Relaxed structures from a DFT study of an extra O atom in amorphous Ti42Si8N50

They can include metastable forms, forms that only their symmetry keeps from distorting, and reference structures, such as a clean host or a free molecule. Many lattices were held, and may come from another functional. Learned potentials proposed many of the starting structures, and made any amorphous part.

A cell of the glass with one added O atom (60 N, 1 O, 10 Si and 50 Ti atoms), relaxed in r2SCAN:
121
Lattice="10.8807 0.1885 0.086 0.1852 11.195 0.2842 0.0834 0.2838 10.9166" pbc="T T T"
N 0.967 0.757 0.11
N 8.461 1.46 0.146
Ti 6.822 4.55 0.301
Si 5.999 9.186 0.336
Ti 1.243 2.627 0.553
N 9.981 7.182 0.601
Ti 0.917 9.838 0.57
N 6.271 10.893 0.754
N 5.786 2.935 1.031
Ti 3.234 8.56 1.026
Ti 9.36 2.835 1.31
Si 4.856 6.585 1.292
O 0.49 5.105 1.497
Ti 0.957 6.955 1.466
N 8.357 4.539 1.606
N 3.121 6.556 1.563
N 5.34 8.219 1.644
N 3.839 0.361 1.719
N 3.024 3.392 1.687
N 10.049 10.292 1.751
Ti 9.149 8.273 1.957
Ti 8.369 11.258 1.955
N 0.2 2.792 2.316
N 1.977 9.373 2.302
N 5.375 5.56 2.498
Ti 6.878 2.958 2.627
N 7.508 9.511 2.618
N 8.501 1.798 2.825
Ti 4.005 2.007 2.77
Ti 3.267 4.93 2.777
Ti 5.849 10.87 2.853
Si 0.364 4.377 2.978
N 10.834 7.658 3.139
Si 8.392 5.259 3.19
N 8.119 6.948 3.18
Ti 0.219 9.566 3.273
Ti 6.422 8.038 3.366
Ti 3.129 10.505 3.4
N 0.288 0.313 3.736
N 5.722 1.484 3.674
Ti 10.129 2.155 3.933
N 1.653 5.011 3.991
N 7.149 4.408 4.085
N 9.819 4.772 4.079
Si 5.639 5.282 4.149
N 4.813 9.676 4.141
Si 8.271 9.794 4.232
N 3.008 1.099 4.251
N 4.357 4.105 4.426
Ti 7.61 1.008 4.474
Ti 1.214 7.122 4.733
Si 1.432 0.978 4.829
Ti 9.426 7.474 4.783
N 5.704 6.754 5.05
N 0.896 2.608 5.168
N 0.218 8.902 5.208
Ti 4.686 0.255 5.31
Ti 5.635 2.791 5.481
Ti 2.836 3.324 5.486
N 9.116 1.787 5.709
Ti 4.493 8.53 5.71
Ti 10.194 10.883 5.684
N 2.747 7.587 5.757
Ti 8.417 4.232 5.883
Ti 0.551 4.582 5.854
N 6.512 0.948 6.142
N 8.249 6.278 6.179
N 1.019 0.206 6.34
N 10.936 6.681 6.335
Ti 1.938 9.385 6.337
Si 6.675 6.92 6.513
N 6.714 3.932 6.579
Ti 7.393 10.089 6.587
N 4.074 2.024 6.655
N 6.185 8.571 6.835
Ti 10.649 2.207 6.878
N 3.768 9.928 7.047
N 2.142 4.423 7.118
Ti 10.251 8.541 7.099
Ti 2.859 0.499 7.362
N 10.072 4.054 7.405
N 9.317 10.338 7.421
Ti 8.211 1.002 7.463
Ti 1.841 6.734 7.62
Ti 9.56 5.967 7.841
Ti 5.612 1.285 7.95
N 1.099 8.646 8.025
N 6.225 6.367 8.106
Ti 3.441 3.292 8.258
Ti 5.32 9.708 8.334
Ti 6.618 4.277 8.449
Ti 0.298 10.589 8.363
N 9.975 1.442 8.578
N 9.022 7.833 8.571
N 6.984 10.786 8.572
N 7.21 2.304 8.695
N 3.481 7.195 8.665
Ti 0.819 4.147 8.832
N 4.703 4.525 9.061
N 0.372 5.974 9.143
Si 4.801 6.246 9.109
Ti 2.758 9.022 9.22
Ti 8.566 9.637 9.244
Ti 8.98 3.111 9.342
Si 1.887 0.49 9.545
N 8.277 5.119 9.524
Ti 7.503 7.018 9.569
N 4.692 1.954 9.694
Ti 10.979 8.114 9.819
N 2.347 3.486 9.885
N 10.267 10.038 10.14
N 4.594 9.542 10.288
Ti 10.059 0.769 10.431
N 7.405 8.72 10.55
Ti 6.617 1.894 10.583
N 10.571 3.723 10.572
N 5.595 6.391 10.694
Ti 4.188 3.492 10.8
Ti 9.829 5.591 10.847
N 1.73 8.354 10.821
Ti 4.37 11.537 10.97

A cell of the glass after its guest was taken out (60 N, 10 Si and 50 Ti atoms), relaxed in r2SCAN:
120
Lattice="10.8807 0.1885 0.086 0.1852 11.195 0.2842 0.0834 0.2838 10.9166" pbc="T T T"
N 0.948 0.766 0.095
N 8.455 1.505 0.177
Ti 6.676 4.54 0.273
Si 6.007 9.11 0.336
Ti 1.031 9.88 0.551
Ti 1.168 2.64 0.658
N 10.107 7.029 0.677
N 6.199 10.816 0.726
N 5.788 2.836 0.989
Ti 3.257 8.526 0.995
Ti 9.339 2.908 1.323
Si 4.859 6.547 1.292
N 3.115 6.515 1.539
Ti 0.97 6.933 1.542
N 8.276 4.569 1.561
N 3.855 0.52 1.675
N 2.952 3.337 1.681
N 5.363 8.163 1.678
N 10.154 10.354 1.73
Ti 9.167 8.267 1.972
Ti 8.484 11.316 2.039
N 0.163 3.079 2.315
N 1.998 9.322 2.305
N 5.322 5.389 2.403
Ti 6.867 2.94 2.598
N 7.561 9.584 2.61
Ti 3.193 4.922 2.731
Ti 5.892 10.947 2.8
N 8.558 1.869 2.874
Ti 3.991 2.024 2.865
Si 0.366 4.716 2.929
N 8.073 6.979 3.131
Si 8.342 5.293 3.156
N 10.802 7.624 3.181
Ti 0.272 9.582 3.265
Ti 3.225 10.495 3.29
Ti 6.429 8.161 3.396
N 0.286 0.408 3.714
N 5.737 1.503 3.702
Ti 10.188 2.288 3.944
N 7.136 4.413 4.059
N 9.788 4.922 4.103
N 1.679 5.068 4.114
Si 5.607 5.257 4.084
N 4.888 9.694 4.105
N 3.023 0.947 4.246
Si 8.331 9.813 4.243
N 4.328 4.091 4.415
Ti 7.656 1.044 4.505
Si 1.455 1.008 4.824
Ti 1.218 7.141 4.757
Ti 9.392 7.395 4.785
N 5.669 6.748 4.977
N 0.975 2.638 5.193
N 0.256 8.963 5.209
Ti 4.695 0.221 5.327
Ti 5.596 2.766 5.488
Ti 2.808 3.493 5.568
N 9.153 1.823 5.71
Ti 4.496 8.536 5.682
Ti 10.263 10.942 5.696
Ti 0.458 4.601 5.787
N 2.751 7.604 5.764
Ti 8.408 4.208 5.86
N 6.534 0.919 6.147
N 8.186 6.239 6.166
N 1.044 0.212 6.33
N 10.898 6.707 6.321
Ti 1.947 9.383 6.375
Si 6.608 6.866 6.481
N 4.045 1.996 6.633
N 6.69 3.89 6.553
Ti 7.447 10.047 6.589
N 6.186 8.534 6.812
Ti 10.706 2.215 6.916
Ti 10.257 8.553 7.086
N 3.768 9.897 7.085
N 2.162 4.51 7.164
Ti 2.849 0.496 7.438
N 10.063 4.067 7.436
N 9.363 10.357 7.438
Ti 8.242 0.991 7.47
Ti 1.789 6.645 7.61
Ti 9.56 5.998 7.761
Ti 5.637 1.25 7.948
N 6.137 6.273 8.048
N 1.097 8.646 8.024
Ti 3.517 3.226 8.268
Ti 5.352 9.675 8.313
Ti 0.261 10.644 8.347
Ti 6.592 4.225 8.421
N 9.996 1.45 8.632
N 9.006 7.831 8.557
N 7.015 10.742 8.585
N 7.216 2.261 8.713
N 3.433 7.075 8.68
Ti 0.784 4.135 8.781
N 0.343 5.97 9.107
Si 4.788 6.182 9.137
Ti 2.809 8.876 9.175
N 4.732 4.455 9.295
Ti 8.588 9.614 9.284
Ti 8.954 3.085 9.375
Si 1.894 1.312 9.484
N 8.171 5.043 9.483
Ti 7.464 7.001 9.541
N 4.717 1.846 9.677
N 2.261 3.13 9.83
Ti 11.033 8.097 9.836
N 10.363 10.023 10.141
N 4.622 9.439 10.244
Ti 10.023 0.715 10.498
Ti 6.59 1.732 10.598
N 10.554 3.833 10.613
N 7.478 8.68 10.612
Ti 9.688 5.617 10.734
N 5.618 6.479 10.671
N 1.769 8.34 10.798
Ti 4.157 3.29 10.868
Ti 4.258 11.41 10.966

A cell of the glass with one added O atom (60 N, 1 O, 10 Si and 50 Ti atoms), relaxed in r2SCAN:
121
Lattice="11.0318 0.0463 0.2321 0.0464 11.0283 -0.0141 0.2326 -0.0146 11.0968" pbc="T T T"
N 0.036 0.996 0.052
Ti 2.1 1.411 0.312
O 6.602 8.491 0.449
N 0.833 9.066 0.435
N 4.398 1.539 0.521
Ti 2.826 9.499 0.525
Ti 6.609 1.599 0.988
Ti 6.176 5.231 1.038
N 2.156 6.359 1.208
N 8.559 2.112 1.322
Si 8.704 5.951 1.344
Ti 10.598 2.649 1.529
N 9.407 7.622 1.494
N 1.569 2.997 1.592
Ti 2.815 4.375 1.569
Ti 0.269 10.718 1.742
Si 5.806 8.243 1.821
N 4.208 8.887 1.833
N 2.335 0.075 1.888
N 9.211 10.38 1.897
Ti 0.779 7.901 2.132
N 5.408 6.596 2.209
Ti 4.272 0.64 2.401
Ti 3.466 7.073 2.416
Si 8.727 8.852 2.513
N 5.926 3.963 2.671
N 6.293 0.904 2.773
Ti 8.729 0.984 3.018
N 6.986 8.785 2.959
Ti 1.754 1.737 3.089
Si 9.685 4.862 3.118
N 0.554 9.432 3.238
N 10.734 1.389 3.336
N 3.258 5.077 3.413
Ti 2.692 9.557 3.41
N 3.752 2.04 3.607
Ti 5.245 5.306 3.847
Ti 5.668 2.58 4.039
N 2.573 7.684 3.969
N 4.382 10.344 4.007
N 9.076 8.169 4.158
Si 8.163 3.531 4.25
Ti 6.283 10.682 4.312
Si 10.249 6.769 4.4
Si 7.358 7.888 4.408
Ti 0.628 10.93 4.516
Ti 1.885 5.928 4.569
N 8.187 0.196 4.664
N 6.566 6.447 4.842
Ti 2.972 3.385 4.961
N 0.907 4.194 4.967
N 1.704 1.611 5.248
Ti 3.52 0.561 5.368
N 5.007 3.996 5.5
N 2.069 9.892 5.492
Ti 10.871 2.647 5.58
N 6.928 9.033 5.635
N 5.699 1.023 5.663
N 8.851 3.357 5.882
Ti 8.858 9.895 5.919
Ti 7.643 1.565 6.066
Ti 2.96 8.186 6.104
N 10.403 0.109 6.152
Ti 6.958 4.661 6.22
N 2.262 6.314 6.442
Ti 6.137 7.353 6.62
Si 9.809 6.821 6.742
Ti 1.076 4.526 6.912
Ti 4.003 5.265 6.863
Ti 4.89 2.461 6.981
N 8.143 6.393 6.984
Ti 0.673 9.743 6.969
N 2.906 3.562 7.112
N 10.012 8.548 7.079
N 4.605 8.594 7.145
Ti 6.292 9.967 7.327
N 3.588 0.782 7.404
Ti 1.875 1.765 7.376
N 8.101 10.909 7.514
N 6.896 2.797 7.629
N 10.987 2.763 7.595
N 5.771 5.699 7.705
N 10.812 5.907 7.827
Ti 8.987 3.302 7.856
Ti 9.877 0.721 7.963
N 1.975 8.669 7.992
N 0.788 0.243 8.19
Ti 1.56 6.825 8.266
N 6.834 8.444 8.618
Ti 3.683 9.693 8.561
Ti 8.865 8.98 8.675
Ti 7.22 1.071 8.947
Ti 7.679 6.468 8.887
N 5.503 10.934 8.856
Ti 2.944 3.962 9.143
Ti 6.377 4.183 9.053
N 3.176 6.057 9.241
Ti 4.919 7.001 9.22
N 4.717 3.083 9.291
N 8.431 4.636 9.255
Ti 3.998 1.193 9.361
N 9.136 1.887 9.512
N 2.161 2.251 9.492
N 9.245 7.298 9.607
Ti 11.213 2.425 9.74
Ti 10.273 5.451 9.761
N 9.981 9.898 9.921
Ti 0.862 10.449 9.981
N 0.708 6.632 10.142
N 4.369 8.688 10.095
Ti 6.212 9.564 10.16
N 2.847 10.815 10.151
N 6.08 5.962 10.282
Si 2.111 5.832 10.703
N 7.227 0.214 10.832
Ti 8.677 3.362 10.799
Ti 10.447 8.111 10.889
N 10.616 3.839 10.974
Ti 9.27 0.426 11.112
Si 4.853 3.167 11.108
N 6.619 3.366 11.051

A cell of the glass with one added O atom (60 N, 1 O, 10 Si and 50 Ti atoms), relaxed in r2SCAN:
121
Lattice="10.9199 -0.0631 -0.1661 -0.0587 11.1016 -0.22 -0.1709 -0.229 10.987" pbc="T T T"
N 7.601 5.719 0.014
N 8.049 8.724 0.021
Ti 0.701 3.625 0.198
Ti 1.044 6.609 0.163
Ti 9.373 10.228 0.356
N 6.568 0.419 0.547
N 10.145 6.67 0.683
N 4.282 9.419 0.812
Ti 6.366 9.524 0.855
N 0.319 9.976 0.94
Ti 3.305 5.056 0.966
N 9.686 3.74 1.138
Ti 7.481 3.889 1.09
Ti 2.097 0.068 1.227
Ti 5.909 5.946 1.237
Ti 8.325 7.155 1.196
N 9.503 0.811 1.401
N 4.975 3.579 1.351
N 2.128 7.868 1.39
N 1.336 5.095 1.573
N 3.923 0.843 1.709
Ti 3.052 2.558 1.725
N 6.338 7.782 1.894
Ti 5.75 1.557 2.037
Ti 4.115 7.814 1.954
N 1.294 1.735 2.1
Si 9.384 2.351 2.088
Ti 10.452 5.301 2.216
Si 1.009 8.883 2.166
N 7.701 2.291 2.504
N 6.897 4.922 2.691
N 4.077 5.888 2.662
Ti 8.046 0.13 2.763
Ti 4.134 10.42 2.782
N 6.12 10.696 2.817
Ti 0.088 0.377 2.954
N 1.866 10.203 2.974
N 9.31 6.892 3.217
Ti 5.067 4.169 3.283
N 9.297 10.01 3.284
Ti 2.184 5.145 3.405
Si 10.129 8.472 3.507
N 3.09 3.367 3.569
N 10.089 2.077 3.652
N 4.274 8.604 3.744
Ti 6.299 8.804 3.672
N 5.669 2.356 4.048
Ti 1.21 2.6 4.122
Ti 7.788 5.838 4.144
Si 7.458 2.542 4.281
N 0.366 4.608 4.254
Ti 4.342 6.725 4.539
N 6.317 7.019 4.537
Si 2.115 10.674 4.636
N 3.782 0.212 4.847
N 2.275 6.328 4.931
Ti 5.824 0.542 4.966
N 0.744 0.52 5.133
Ti 9.475 0.692 5.195
Ti 9.803 3.539 5.18
Ti 10.336 6.451 5.187
Ti 4.051 2.725 5.438
N 4.794 4.625 5.592
N 6.392 9.781 5.567
Ti 4.287 9.374 5.681
N 2.152 2.866 5.934
O 8.524 6.971 5.884
N 2.162 9.461 5.894
Si 6.532 4.401 6.093
Ti 1.418 4.643 6.145
Ti 0.005 9.463 6.269
Ti 2.309 7.42 6.413
Ti 6.517 7.516 6.385
N 9.093 10.223 6.371
N 4.405 7.535 6.454
N 5.327 1.72 6.664
N 10.465 4.931 6.682
N 9.814 2 6.751
N 0.275 7.699 6.776
Ti 0.978 1.574 6.906
Si 7.437 10.223 6.905
Ti 7.755 2.379 7.125
Ti 8.584 5.524 7.224
Ti 4.43 5.737 7.281
N 6.507 5.759 7.407
N 2.282 5.803 7.601
N 4.464 10.205 7.626
Si 4.456 0.872 7.848
N 2.719 1.06 7.799
N 0.485 10.625 7.838
Ti 2.389 10.268 7.851
N 6.896 8.89 8.01
N 7.555 0.573 8.141
Ti 9.706 0.37 8.207
Ti 10.337 3.39 8.206
Ti 0.275 6.419 8.32
N 8.465 3.917 8.578
N 9.23 6.674 8.732
Si 5.301 9.174 8.829
N 4.523 4.639 9.003
Ti 2.387 4.596 9.19
N 4.427 7.699 9.189
Ti 8.393 8.36 9.184
Ti 6.671 4.668 9.279
N 9.399 10.01 9.428
N 4.734 1.273 9.504
N 0.198 1.914 9.518
Ti 2.048 1.45 9.739
N 0.93 7.853 9.671
Ti 0.464 9.68 9.745
N 0.314 4.828 9.778
Ti 6.662 1.096 9.886
N 2.332 10.456 9.972
Ti 9.256 5.258 10.127
Si 4.491 6.187 10.059
N 6.686 2.932 10.314
Ti 4.64 3.103 10.351
N 2.784 6.071 10.424
Ti 2.802 8.313 10.434
N 2.541 3.133 10.761
Ti 4.329 -0.198 10.915
